Relaxed structures: Pmc21 AlInN2(100) [wurtzite (11-20)] on R-3m RbLuO2(0001)

3 cells of AlInN2(100) on 10 of RbLuO2(0001), with [010] along [1-100]; the film is strained by +4.5% and +1.2% in the plane and −1.5% along its normal. The learned potential PET-MAD placed the film on the substrate, for up to three pairs of terminations. DFT then relaxed up to 6 Å on each side of the interface, with the rest of the substrate held and the rest of the film rigid, and the same atoms of each slab alone.

The interface (36 Al, 36 In, 30 Lu, 72 N, 60 O and 30 Rb atoms), relaxed in r2SCAN+rVV10:
264
Lattice="-5.0497 -2.9154 0 8.4161 -14.5771 0 0 0 53.76" pbc="T T F"
Rb 4.958 -14.633 7.017
Rb 3.274 -11.717 7.017
Rb 1.591 -8.802 7.017
Rb -0.092 -5.886 7.017
Rb -1.775 -2.971 7.017
O 4.996 -12.663 8.896
O 3.313 -9.748 8.896
O 1.63 -6.832 8.896
O -0.053 -3.917 8.896
O -1.737 -1.001 8.896
O 3.402 -15.527 8.977
O 1.719 -12.611 8.977
O 0.036 -9.696 8.977
O -1.648 -6.781 8.977
O -3.331 -3.865 8.977
Lu 6.741 -13.599 9.976
Lu 5.058 -10.683 9.976
Lu 3.375 -7.768 9.976
Lu 1.692 -4.853 9.976
Lu 0.008 -1.937 9.976
Lu 3.351 -13.613 10.081
Lu 1.668 -10.697 10.081
Lu -0.015 -7.782 10.081
Lu -1.699 -4.866 10.081
Lu -3.382 -1.951 10.081
O 5.065 -14.568 11.205
O 3.382 -11.652 11.205
O 6.707 -11.677 11.168
O 5.024 -8.761 11.168
O 1.698 -8.737 11.205
O 0.015 -5.821 11.205
O 3.34 -5.846 11.168
O -1.668 -2.906 11.205
O 1.657 -2.93 11.168
O -0.026 -0.015 11.168
Rb 3.366 -15.549 13.254
Rb 1.683 -12.634 13.254
Rb 5.05 -12.633 13.254
Rb 0 -9.718 13.254
Rb 3.366 -9.718 13.254
Rb -1.683 -6.803 13.254
Rb 1.683 -6.803 13.254
Rb -3.366 -3.887 13.254
Rb 0 -3.887 13.254
Rb -1.683 -0.972 13.254
O 3.366 -13.605 15.365
O 6.733 -13.605 15.365
O 1.683 -10.69 15.365
O 5.05 -10.69 15.365
O 0 -7.775 15.365
O 3.366 -7.775 15.365
O -1.683 -4.859 15.365
O 1.683 -4.859 15.365
O -3.366 -1.944 15.365
O 0 -1.944 15.365
Lu 5.05 -14.577 16.477
Lu 3.366 -11.662 16.477
Lu 6.733 -11.662 16.477
Lu 1.683 -8.746 16.477
Lu 5.05 -8.746 16.477
Lu 0 -5.831 16.477
Lu 3.366 -5.831 16.477
Lu -1.683 -2.915 16.477
Lu 1.683 -2.915 16.477
Lu 0 0 16.477
O 3.366 -15.549 17.588
O 1.683 -12.634 17.588
O 5.05 -12.633 17.588
O 0 -9.718 17.588
O 3.366 -9.718 17.588
O -1.683 -6.803 17.588
O 1.683 -6.803 17.588
O -3.366 -3.887 17.588
O 0 -3.887 17.588
O -1.683 -0.972 17.588
Rb 3.366 -13.605 19.699
Rb 6.733 -13.605 19.699
Rb 1.683 -10.69 19.699
Rb 5.05 -10.69 19.699
Rb 0 -7.775 19.699
Rb 3.366 -7.775 19.699
Rb -1.683 -4.859 19.699
Rb 1.683 -4.859 19.699
Rb -3.366 -1.944 19.699
Rb 0 -1.944 19.699
O 1.707 -14.559 21.806
O 5.031 -14.591 21.764
O 3.344 -11.672 21.768
O 0.021 -11.649 21.813
O 1.663 -8.761 21.768
O -1.656 -8.735 21.807
O -3.347 -5.815 21.811
O -0.021 -5.841 21.766
O -5.024 -2.909 21.809
O -1.705 -2.931 21.77
Lu 5.057 -12.627 22.856
Lu 3.373 -9.714 22.868
Lu 1.691 -6.8 22.857
Lu 0.005 -3.881 22.867
Lu -1.674 -0.973 22.864
Lu 3.359 -15.554 22.977
Lu 1.667 -12.645 22.97
Lu -0.017 -9.726 22.975
Lu -1.691 -6.81 22.98
Lu -3.387 -3.901 22.966
O 6.698 -13.625 23.922
O 5.008 -10.719 23.941
O 3.32 -7.797 23.943
O 1.649 -4.883 23.927
O 5.093 -16.493 24.015
O 3.42 -13.579 24.016
O 1.725 -10.664 24.021
O 0.05 -7.741 24.017
O -1.636 -4.839 24.02
O -0.049 -1.972 23.956
Rb 5.249 -14.472 25.91
Rb 3.395 -11.643 25.908
Rb 1.743 -8.702 25.918
Rb 0.185 -5.713 25.927
Rb -1.745 -2.958 25.926
N 5.597 -13.791 29.041
N 2.925 -12.096 29.043
N 2.791 -8.933 29.032
N 0.122 -7.233 29.024
N -0.019 -4.073 29.023
N -2.685 -2.374 29.032
Al 4.865 -15.408 29.392
Al 4.691 -12.27 29.394
Al 2.061 -10.549 29.39
Al 1.886 -7.409 29.387
Al -0.748 -5.689 29.386
Al -0.919 -2.549 29.389
In 7.098 -13.999 30.594
In 2.355 -13.499 30.596
In 4.292 -9.139 30.59
In -0.448 -8.637 30.587
In 1.484 -4.281 30.585
In -3.254 -3.779 30.591
N 3.556 -15.385 30.717
N 5.325 -11.12 30.716
N 0.75 -10.524 30.714
N 2.52 -6.261 30.711
N -2.056 -5.668 30.713
N -0.284 -1.404 30.714
Al 4.643 -15.441 32.344
N 5.682 -13.832 32.272
N 2.919 -12.195 32.275
Al 4.828 -12.083 32.347
Al 1.837 -10.581 32.343
N 2.877 -8.972 32.27
N 0.114 -7.337 32.27
Al 2.023 -7.224 32.344
Al -0.969 -5.723 32.342
N 0.073 -4.114 32.267
N -2.691 -2.478 32.272
Al -0.782 -2.366 32.345
N 3.579 -15.41 33.92
In 7.077 -14.014 33.919
In 2.393 -13.513 33.92
N 5.324 -11.128 33.919
N 0.774 -10.55 33.92
In 4.272 -9.155 33.919
In -0.413 -8.654 33.92
N 2.518 -6.269 33.919
N -2.032 -5.692 33.92
In 1.467 -4.296 33.919
In -3.218 -3.795 33.92
N -0.287 -1.41 33.919
Al 4.632 -15.447 35.539
N 5.662 -13.824 35.54
N 2.918 -12.194 35.54
Al 4.829 -12.067 35.54
Al 1.827 -10.588 35.539
N 2.856 -8.965 35.54
N 0.112 -7.335 35.54
Al 2.024 -7.208 35.54
Al -0.979 -5.729 35.539
N 0.051 -4.106 35.54
N -2.693 -2.476 35.54
Al -0.781 -2.349 35.54
N 3.579 -15.41 37.159
In 7.077 -14.014 37.159
In 2.393 -13.513 37.16
N 5.324 -11.128 37.158
N 0.774 -10.55 37.159
In 4.272 -9.155 37.159
In -0.413 -8.654 37.16
N 2.518 -6.269 37.158
N -2.032 -5.692 37.159
In 1.467 -4.296 37.159
In -3.218 -3.795 37.16
N -0.287 -1.41 37.158
Al 4.632 -15.447 38.779
N 5.662 -13.824 38.779
N 2.918 -12.194 38.779
Al 4.829 -12.067 38.779
Al 1.827 -10.588 38.779
N 2.856 -8.965 38.779
N 0.112 -7.335 38.779
Al 2.024 -7.208 38.779
Al -0.979 -5.729 38.779
N 0.051 -4.106 38.779
N -2.693 -2.476 38.779
Al -0.781 -2.349 38.779
N 3.579 -15.41 40.398
In 7.077 -14.014 40.398
In 2.393 -13.513 40.399
N 5.324 -11.128 40.398
N 0.774 -10.55 40.398
In 4.272 -9.155 40.398
In -0.413 -8.654 40.399
N 2.518 -6.269 40.398
N -2.032 -5.692 40.398
In 1.467 -4.296 40.398
In -3.218 -3.795 40.399
N -0.287 -1.41 40.398
Al 4.632 -15.447 42.018
N 5.662 -13.824 42.018
N 2.918 -12.194 42.019
Al 4.829 -12.067 42.019
Al 1.827 -10.588 42.018
N 2.856 -8.965 42.018
N 0.112 -7.335 42.019
Al 2.024 -7.208 42.019
Al -0.979 -5.729 42.018
N 0.051 -4.106 42.018
N -2.693 -2.476 42.019
Al -0.781 -2.349 42.019
N 3.575 -15.389 43.623
In 7.073 -14.015 43.625
In 2.379 -13.495 43.631
N 5.311 -11.14 43.627
N 0.77 -10.53 43.623
In 4.268 -9.156 43.625
In -0.427 -8.636 43.631
N 2.506 -6.281 43.627
N -2.035 -5.671 43.623
In 1.463 -4.297 43.625
In -3.232 -3.777 43.631
N -0.299 -1.422 43.627
Al 4.614 -15.417 45.277
N 5.651 -13.814 45.302
N 2.912 -12.158 45.303
Al 4.819 -12.057 45.281
Al 1.808 -10.558 45.277
N 2.845 -8.955 45.302
N 0.107 -7.299 45.303
Al 2.014 -7.198 45.281
Al -0.997 -5.699 45.277
N 0.04 -4.096 45.302
N -2.699 -2.44 45.303
Al -0.792 -2.339 45.281
In 7.234 -14.045 46.73
In 2.318 -13.644 46.734
In 4.429 -9.186 46.73
In -0.487 -8.785 46.734
In 1.624 -4.327 46.73
In -3.293 -3.926 46.734
N 3.489 -15.342 46.771
N 5.314 -11.049 46.778
N 0.684 -10.483 46.771
N 2.509 -6.19 46.778
N -2.122 -5.624 46.771
N -0.296 -1.331 46.778

The strained slab of Pmc21 AlInN2(100) [wurtzite (11-20)] alone (36 Al, 36 In and 72 N atoms), relaxed in r2SCAN+rVV10:
144
Lattice="-5.0497 -2.9154 0 8.4161 -14.5771 0 0 0 30.72" pbc="T T F"
N 5.597 -13.776 6.506
N 2.91 -12.089 6.506
N 2.792 -8.917 6.505
N 0.104 -7.23 6.506
N -0.013 -4.058 6.506
N -2.701 -2.371 6.506
Al 4.859 -15.394 6.786
Al 4.68 -12.258 6.787
Al 2.053 -10.535 6.786
Al 1.875 -7.399 6.787
Al -0.752 -5.676 6.786
Al -0.931 -2.54 6.787
In 7.094 -13.994 8.018
In 2.351 -13.494 8.019
In 4.288 -9.135 8.018
In -0.455 -8.635 8.019
In 1.483 -4.276 8.018
In -3.26 -3.776 8.019
N 3.552 -15.377 8.137
N 5.318 -11.116 8.136
N 0.746 -10.518 8.137
N 2.513 -6.257 8.136
N -2.059 -5.659 8.137
N -0.293 -1.398 8.136
N 5.683 -13.833 9.713
N 2.917 -12.199 9.716
N 2.877 -8.974 9.713
N 0.112 -7.34 9.716
N 0.072 -4.115 9.713
N -2.694 -2.481 9.716
Al 4.641 -15.441 9.755
Al 4.826 -12.085 9.758
Al 1.836 -10.582 9.755
Al 2.021 -7.226 9.758
Al -0.969 -5.724 9.755
Al -0.785 -2.367 9.758
N 3.58 -15.414 11.344
In 7.078 -14.019 11.344
In 2.393 -13.518 11.345
N 5.324 -11.132 11.344
N 0.774 -10.555 11.344
In 4.272 -9.16 11.344
In -0.412 -8.659 11.345
N 2.519 -6.273 11.344
N -2.031 -5.696 11.344
In 1.467 -4.301 11.344
In -3.218 -3.8 11.345
N -0.286 -1.414 11.344
Al 4.632 -15.452 12.964
N 5.662 -13.829 12.964
N 2.918 -12.199 12.965
Al 4.83 -12.072 12.965
Al 1.827 -10.592 12.964
N 2.857 -8.969 12.964
N 0.113 -7.34 12.965
Al 2.025 -7.213 12.965
Al -0.978 -5.734 12.964
N 0.051 -4.11 12.964
N -2.693 -2.481 12.965
Al -0.781 -2.354 12.965
N 3.58 -15.414 14.584
In 7.078 -14.019 14.584
In 2.393 -13.518 14.585
N 5.324 -11.132 14.583
N 0.774 -10.555 14.584
In 4.272 -9.16 14.584
In -0.412 -8.659 14.585
N 2.519 -6.273 14.583
N -2.031 -5.696 14.584
In 1.467 -4.301 14.584
In -3.218 -3.8 14.585
N -0.286 -1.414 14.583
Al 4.632 -15.452 16.203
N 5.662 -13.829 16.204
N 2.918 -12.199 16.204
Al 4.83 -12.072 16.204
Al 1.827 -10.592 16.203
N 2.857 -8.969 16.204
N 0.113 -7.34 16.204
Al 2.025 -7.213 16.204
Al -0.978 -5.734 16.203
N 0.051 -4.11 16.204
N -2.693 -2.481 16.204
Al -0.781 -2.354 16.204
N 3.58 -15.414 17.823
In 7.078 -14.019 17.823
In 2.393 -13.518 17.824
N 5.324 -11.132 17.823
N 0.774 -10.555 17.823
In 4.272 -9.16 17.823
In -0.412 -8.659 17.824
N 2.519 -6.273 17.823
N -2.031 -5.696 17.823
In 1.467 -4.301 17.823
In -3.218 -3.8 17.824
N -0.286 -1.414 17.823
Al 4.632 -15.452 19.443
N 5.662 -13.829 19.443
N 2.918 -12.199 19.443
Al 4.83 -12.072 19.443
Al 1.827 -10.592 19.443
N 2.857 -8.969 19.443
N 0.113 -7.34 19.443
Al 2.025 -7.213 19.443
Al -0.978 -5.734 19.443
N 0.051 -4.11 19.443
N -2.693 -2.481 19.443
Al -0.781 -2.354 19.443
N 3.576 -15.394 21.047
In 7.074 -14.02 21.049
N 0.77 -10.535 21.047
In 4.268 -9.161 21.049
N -2.035 -5.676 21.047
In 1.463 -4.302 21.049
In 2.379 -13.5 21.056
N 5.312 -11.145 21.052
In -0.426 -8.641 21.056
N 2.506 -6.286 21.052
In -3.232 -3.782 21.056
N -0.299 -1.427 21.052
Al 4.614 -15.421 22.702
N 5.651 -13.819 22.727
N 2.912 -12.162 22.728
Al 4.819 -12.062 22.706
Al 1.809 -10.562 22.702
N 2.846 -8.96 22.727
N 0.107 -7.303 22.728
Al 2.014 -7.203 22.706
Al -0.997 -5.703 22.702
N 0.041 -4.101 22.727
N -2.699 -2.444 22.728
Al -0.791 -2.344 22.706
N 3.49 -15.346 24.196
In 7.235 -14.05 24.155
In 2.318 -13.649 24.159
N 5.315 -11.054 24.203
N 0.684 -10.487 24.196
In 4.429 -9.191 24.155
In -0.487 -8.789 24.159
N 2.509 -6.195 24.203
N -2.121 -5.628 24.196
In 1.624 -4.332 24.155
In -3.292 -3.93 24.159
N -0.296 -1.336 24.203

The interface (36 Al, 36 In, 30 Lu, 72 N, 60 O and 30 Rb atoms), relaxed in r2SCAN+rVV10:
264
Lattice="-5.0497 -2.9154 0 8.4161 -14.5771 0 0 0 53.76" pbc="T T F"
Rb 4.958 -14.633 7.35
Rb 3.274 -11.717 7.35
Rb 1.591 -8.802 7.35
Rb -0.092 -5.886 7.35
Rb -1.775 -2.971 7.35
O 4.996 -12.663 9.23
O 3.313 -9.748 9.23
O 1.63 -6.832 9.23
O -0.053 -3.917 9.23
O -1.737 -1.001 9.23
O 3.402 -15.527 9.31
O 1.719 -12.611 9.31
O 0.036 -9.696 9.31
O -1.648 -6.781 9.31
O -3.331 -3.865 9.31
Lu 6.741 -13.599 10.31
Lu 5.058 -10.683 10.31
Lu 3.375 -7.768 10.31
Lu 1.692 -4.853 10.31
Lu 0.008 -1.937 10.31
Lu 3.351 -13.613 10.414
Lu 1.668 -10.697 10.414
Lu -0.015 -7.782 10.414
Lu -1.699 -4.866 10.414
Lu -3.382 -1.951 10.414
O 5.065 -14.568 11.538
O 3.382 -11.652 11.538
O 6.707 -11.677 11.502
O 5.024 -8.761 11.502
O 1.698 -8.737 11.538
O 0.015 -5.821 11.538
O 3.34 -5.846 11.502
O -1.668 -2.906 11.538
O 1.657 -2.93 11.502
O -0.026 -0.015 11.502
Rb 3.366 -15.549 13.588
Rb 1.683 -12.634 13.588
Rb 5.05 -12.633 13.588
Rb 0 -9.718 13.588
Rb 3.366 -9.718 13.588
Rb -1.683 -6.803 13.588
Rb 1.683 -6.803 13.588
Rb -3.366 -3.887 13.588
Rb 0 -3.887 13.588
Rb -1.683 -0.972 13.588
O 3.366 -13.605 15.699
O 6.733 -13.605 15.699
O 1.683 -10.69 15.699
O 5.05 -10.69 15.699
O 0 -7.775 15.699
O 3.366 -7.775 15.699
O -1.683 -4.859 15.699
O 1.683 -4.859 15.699
O -3.366 -1.944 15.699
O 0 -1.944 15.699
Lu 5.05 -14.577 16.81
Lu 3.366 -11.662 16.81
Lu 6.733 -11.662 16.81
Lu 1.683 -8.746 16.81
Lu 5.05 -8.746 16.81
Lu 0 -5.831 16.81
Lu 3.366 -5.831 16.81
Lu -1.683 -2.915 16.81
Lu 1.683 -2.915 16.81
Lu 0 0 16.81
O 3.366 -15.549 17.921
O 1.683 -12.634 17.921
O 5.05 -12.633 17.921
O 0 -9.718 17.921
O 3.366 -9.718 17.921
O -1.683 -6.803 17.921
O 1.683 -6.803 17.921
O -3.366 -3.887 17.921
O 0 -3.887 17.921
O -1.683 -0.972 17.921
Rb 3.366 -13.605 20.032
Rb 6.733 -13.605 20.032
Rb 1.683 -10.69 20.032
Rb 5.05 -10.69 20.032
Rb 0 -7.775 20.032
Rb 3.366 -7.775 20.032
Rb -1.683 -4.859 20.032
Rb 1.683 -4.859 20.032
Rb -3.366 -1.944 20.032
Rb 0 -1.944 20.032
O 1.707 -14.578 22.141
O 5.026 -14.599 22.112
O 3.345 -11.675 22.097
O 0.017 -11.644 22.139
O 1.656 -8.759 22.107
O -1.666 -8.74 22.15
O -0.021 -5.852 22.102
O -3.341 -5.819 22.137
O -1.712 -2.919 22.103
O 3.376 -17.477 22.154
Lu 6.736 -15.54 23.208
Lu 5.056 -12.641 23.193
Lu 3.369 -9.71 23.184
Lu 1.691 -6.804 23.201
Lu 0.003 -3.883 23.179
Lu 3.334 -15.564 23.295
Lu 1.678 -12.639 23.307
Lu -0.027 -9.736 23.296
Lu -1.702 -6.807 23.305
Lu -3.376 -3.9 23.313
O 5.019 -10.708 24.249
O 3.403 -13.576 24.34
O 6.673 -13.631 24.313
O 3.32 -7.809 24.294
O 1.635 -4.878 24.272
O -1.632 -4.825 24.342
O -0.032 -1.973 24.263
O 1.734 -10.673 24.351
O 0.034 -7.752 24.358
O -3.328 -1.931 24.372
Rb 4.883 -14.657 26.247
Rb 3.648 -11.504 26.217
Rb 1.614 -8.797 26.212
Rb 0.113 -5.758 26.207
Rb -1.511 -2.775 26.234
N 7.437 -14.941 28.736
N 2.884 -14.329 28.745
N -2.721 -4.609 28.746
In 6.62 -13.027 28.788
In 1.658 -12.65 28.79
N 4.653 -10.068 28.759
N 0.069 -9.477 28.766
In 3.809 -8.173 28.799
In -1.151 -7.799 28.8
N 1.847 -5.215 28.759
In 1.023 -3.31 28.81
In -3.974 -2.95 28.799
N 5.055 -16.025 30.224
N 5.022 -12.807 30.224
N 2.26 -11.162 30.231
N 2.212 -7.951 30.232
N -0.547 -6.302 30.231
N -0.588 -3.086 30.227
Al 3.975 -14.407 30.268
Al 4.169 -11.059 30.274
Al 1.171 -9.551 30.278
Al 1.361 -6.204 30.275
Al -1.629 -4.687 30.269
Al -1.452 -1.344 30.265
N 7.468 -15.008 31.917
N 2.931 -14.38 31.916
In 6.432 -13.021 31.907
In 1.732 -12.487 31.913
N 4.667 -10.148 31.923
N 0.124 -9.521 31.921
In 3.628 -8.162 31.911
In -1.074 -7.628 31.915
N 1.86 -5.288 31.923
N -2.679 -4.661 31.916
In 0.823 -3.302 31.912
In -3.881 -2.769 31.914
N 5.073 -16.023 33.528
Al 3.968 -14.424 33.528
N 5.034 -12.832 33.528
N 2.267 -11.164 33.528
Al 4.188 -11.084 33.527
Al 1.162 -9.565 33.528
N 2.228 -7.973 33.528
N -0.538 -6.305 33.528
Al 1.382 -6.225 33.527
Al -1.643 -4.706 33.528
N -0.577 -3.114 33.528
Al -1.423 -1.366 33.527
N 7.487 -15.012 35.147
N 2.907 -14.383 35.147
In 6.438 -13.037 35.148
In 1.725 -12.486 35.147
N 4.682 -10.153 35.147
N 0.101 -9.524 35.147
In 3.633 -8.178 35.148
In -1.081 -7.627 35.147
N 1.877 -5.294 35.147
N -2.704 -4.665 35.147
In 0.827 -3.319 35.148
In -3.886 -2.768 35.147
N 5.073 -16.023 36.767
Al 3.968 -14.424 36.767
N 5.034 -12.832 36.767
N 2.267 -11.164 36.767
Al 4.188 -11.084 36.767
Al 1.162 -9.565 36.767
N 2.228 -7.973 36.767
N -0.538 -6.305 36.767
Al 1.382 -6.225 36.767
Al -1.643 -4.706 36.767
N -0.577 -3.114 36.767
Al -1.423 -1.366 36.767
N 7.487 -15.012 38.386
N 2.907 -14.383 38.386
In 6.438 -13.037 38.387
In 1.725 -12.486 38.386
N 4.682 -10.153 38.386
N 0.101 -9.524 38.386
In 3.633 -8.178 38.387
In -1.081 -7.627 38.386
N 1.877 -5.294 38.386
N -2.704 -4.665 38.386
In 0.827 -3.319 38.387
In -3.886 -2.768 38.386
N 5.073 -16.023 40.007
Al 3.968 -14.424 40.007
N 5.034 -12.832 40.007
N 2.267 -11.164 40.007
Al 4.188 -11.084 40.006
Al 1.162 -9.565 40.007
N 2.228 -7.973 40.007
N -0.538 -6.305 40.007
Al 1.382 -6.225 40.006
Al -1.643 -4.706 40.007
N -0.577 -3.114 40.007
Al -1.423 -1.366 40.006
N 7.487 -15.012 41.626
N 2.907 -14.383 41.625
In 6.438 -13.037 41.626
In 1.725 -12.486 41.626
N 4.682 -10.153 41.626
N 0.101 -9.524 41.625
In 3.633 -8.178 41.626
In -1.081 -7.627 41.626
N 1.877 -5.294 41.626
N -2.704 -4.665 41.625
In 0.827 -3.319 41.626
In -3.886 -2.768 41.626
Al 3.979 -14.428 43.208
Al 4.174 -11.088 43.21
Al 1.174 -9.569 43.208
Al 1.368 -6.229 43.21
Al -1.632 -4.71 43.208
Al -1.437 -1.37 43.21
N 5.064 -16.047 43.256
N 5.037 -12.832 43.252
N 2.259 -11.188 43.256
N 2.232 -7.973 43.252
N -0.546 -6.329 43.256
N -0.574 -3.114 43.252
N 7.467 -14.961 44.829
N 2.886 -14.365 44.829
N 4.662 -10.102 44.829
N 0.081 -9.506 44.829
N 1.856 -5.243 44.829
N -2.725 -4.647 44.829
In 6.434 -12.98 44.953
In 1.687 -12.48 44.953
In 3.629 -8.121 44.953
In -1.118 -7.621 44.953
In 0.823 -3.262 44.953
In -3.924 -2.762 44.953
Al 4.194 -14.376 46.17
Al 4.017 -11.239 46.172
Al 1.389 -9.517 46.17
Al 1.212 -6.38 46.172
Al -1.417 -4.658 46.17
Al -1.594 -1.521 46.172
N 5.054 -15.925 46.453
N 4.93 -12.759 46.454
N 2.248 -11.066 46.453
N 2.125 -7.9 46.454
N -0.557 -6.207 46.453
N -0.681 -3.041 46.454

The strained slab of Pmc21 AlInN2(100) [wurtzite (11-20)] alone (36 Al, 36 In and 72 N atoms), relaxed in r2SCAN+rVV10:
144
Lattice="-5.0497 -2.9154 0 8.4161 -14.5771 0 0 0 30.72" pbc="T T F"
N 7.462 -14.874 6.52
N 2.816 -14.318 6.518
In 6.551 -13.017 6.541
In 1.663 -12.601 6.543
N 4.657 -10.015 6.52
N 0.01 -9.459 6.518
In 3.746 -8.158 6.541
In -1.143 -7.742 6.543
N 1.851 -5.156 6.52
N -2.795 -4.6 6.518
In 0.941 -3.299 6.541
In -3.948 -2.883 6.543
N 5.049 -15.977 7.989
Al 3.937 -14.383 8.013
N 4.978 -12.781 7.988
N 2.244 -11.118 7.989
Al 4.153 -11.021 8.014
Al 1.132 -9.524 8.013
N 2.172 -7.922 7.988
N -0.561 -6.259 7.989
Al 1.348 -6.162 8.014
Al -1.674 -4.665 8.013
N -0.633 -3.063 7.988
Al -1.458 -1.303 8.014
N 7.451 -14.974 9.677
N 2.902 -14.353 9.674
In 6.407 -12.993 9.651
In 1.71 -12.457 9.655
N 4.646 -10.115 9.677
N 0.097 -9.494 9.674
In 3.602 -8.134 9.651
In -1.095 -7.598 9.655
N 1.84 -5.256 9.677
N -2.709 -4.635 9.674
In 0.797 -3.275 9.651
In -3.901 -2.739 9.655
N 5.051 -15.998 11.275
Al 3.946 -14.399 11.276
N 5.012 -12.807 11.276
N 2.246 -11.139 11.275
Al 4.167 -11.059 11.275
Al 1.141 -9.54 11.276
N 2.207 -7.948 11.276
N -0.559 -6.28 11.275
Al 1.361 -6.2 11.275
Al -1.664 -4.681 11.276
N -0.598 -3.089 11.276
Al -1.444 -1.341 11.275
N 7.466 -14.987 12.895
N 2.885 -14.357 12.894
In 6.417 -13.011 12.895
In 1.703 -12.46 12.895
N 4.661 -10.128 12.895
N 0.08 -9.498 12.894
In 3.611 -8.152 12.895
In -1.102 -7.601 12.895
N 1.855 -5.269 12.895
N -2.725 -4.639 12.894
In 0.806 -3.293 12.895
In -3.907 -2.742 12.895
N 5.051 -15.998 14.515
Al 3.946 -14.399 14.515
N 5.012 -12.807 14.515
N 2.246 -11.139 14.515
Al 4.167 -11.059 14.514
Al 1.141 -9.54 14.515
N 2.207 -7.948 14.515
N -0.559 -6.28 14.515
Al 1.361 -6.2 14.514
Al -1.664 -4.681 14.515
N -0.598 -3.089 14.515
Al -1.444 -1.341 14.514
N 7.466 -14.987 16.134
N 2.885 -14.357 16.134
In 6.417 -13.011 16.135
In 1.703 -12.46 16.134
N 4.661 -10.128 16.134
N 0.08 -9.498 16.134
In 3.611 -8.152 16.135
In -1.102 -7.601 16.134
N 1.855 -5.269 16.134
N -2.725 -4.639 16.134
In 0.806 -3.293 16.135
In -3.907 -2.742 16.134
N 5.051 -15.998 17.754
Al 3.946 -14.399 17.754
N 5.012 -12.807 17.754
N 2.246 -11.139 17.754
Al 4.167 -11.059 17.754
Al 1.141 -9.54 17.754
N 2.207 -7.948 17.754
N -0.559 -6.28 17.754
Al 1.361 -6.2 17.754
Al -1.664 -4.681 17.754
N -0.598 -3.089 17.754
Al -1.444 -1.341 17.754
N 7.466 -14.987 19.373
N 2.885 -14.357 19.373
In 6.417 -13.011 19.374
In 1.703 -12.46 19.373
N 4.661 -10.128 19.373
N 0.08 -9.498 19.373
In 3.611 -8.152 19.374
In -1.102 -7.601 19.373
N 1.855 -5.269 19.373
N -2.725 -4.639 19.373
In 0.806 -3.293 19.374
In -3.907 -2.742 19.373
N 5.043 -16.022 21.003
Al 3.958 -14.403 20.955
N 5.016 -12.806 21
N 2.238 -11.163 21.003
Al 4.153 -11.063 20.958
Al 1.153 -9.544 20.955
N 2.211 -7.947 21
N -0.568 -6.304 21.003
Al 1.347 -6.204 20.958
Al -1.653 -4.685 20.955
N -0.595 -3.088 21
Al -1.458 -1.345 20.958
N 7.446 -14.936 22.577
N 2.865 -14.34 22.576
N 4.641 -10.077 22.577
N 0.059 -9.481 22.576
N 1.835 -5.218 22.577
N -2.746 -4.622 22.576
In 6.413 -12.955 22.701
In 1.666 -12.455 22.701
In 3.607 -8.096 22.701
In -1.14 -7.596 22.701
In 0.802 -3.237 22.701
In -3.945 -2.737 22.701
Al 4.173 -14.351 23.918
Al 3.996 -11.214 23.92
Al 1.367 -9.492 23.918
Al 1.19 -6.355 23.92
Al -1.438 -4.632 23.918
Al -1.615 -1.496 23.92
N 5.033 -15.9 24.2
N 4.909 -12.734 24.202
N 2.227 -11.041 24.2
N 2.103 -7.875 24.202
N -0.578 -6.182 24.2
N -0.702 -3.016 24.202
